Relaxed crystal structures

UGeSe (I4/mmm), relaxed in r2SCAN:
{"group": "I4/mmm", "cell": {"a": 3.953, "c": 17.402}, "sites": [["U", "4e", 0, 0, 0.1342], ["Ge", "4c", 0, 0.5, 0], ["Se", "4e", 0, 0, 0.3126]]}

UGeSe (P4/nmm), relaxed in r2SCAN:
{"group": "P4/nmm", "origin": 2, "cell": {"a": 3.95, "c": 8.822}, "sites": [["U", "2c", 0.25, 0.25, 0.2744], ["Ge", "2a", 0.75, 0.25, 0], ["Se", "2c", 0.25, 0.25, 0.628]]}

ThSe (Fm-3m), no spin, relaxed in r2SCAN:
{"group": "Fm-3m", "cell": {"a": 5.943}, "sites": [["Th", "4a", 0, 0, 0], ["Se", "4b", 0.5, 0.5, 0.5]]}

USeS (P-62m), relaxed in r2SCAN:
{"group": "P-62m", "cell": {"a": 7.416, "c": 4.186}, "sites": [["U", "1b", 0, 0, 0.5], ["U", "2c", "1/3", "2/3", 0], ["S", "3f", 0.2579, 0, 0], ["Se", "3g", 0.5936, 0, 0.5]]}

ThU2Se3S3 (P-62m), relaxed in r2SCAN:
{"group": "P-62m", "cell": {"a": 7.445, "c": 4.268}, "sites": [["Th", "1b", 0, 0, 0.5], ["U", "2c", "1/3", "2/3", 0], ["S", "3f", 0.2622, 0, 0], ["Se", "3g", 0.5908, 0, 0.5]]}

PaU2Se3S3 (P-62m), relaxed in r2SCAN:
{"group": "P-62m", "cell": {"a": 7.483, "c": 4.128}, "sites": [["Pa", "1b", 0, 0, 0.5], ["U", "2c", "1/3", "2/3", 0], ["S", "3f", 0.2515, 0, 0], ["Se", "3g", 0.5954, 0, 0.5]]}

U2ZrSe3S3 (P-62m), relaxed in r2SCAN:
{"group": "P-62m", "cell": {"a": 7.338, "c": 4.06}, "sites": [["Zr", "1b", 0, 0, 0.5], ["U", "2c", "1/3", "2/3", 0], ["S", "3f", 0.249, 0, 0], ["Se", "3g", 0.6006, 0, 0.5]]}
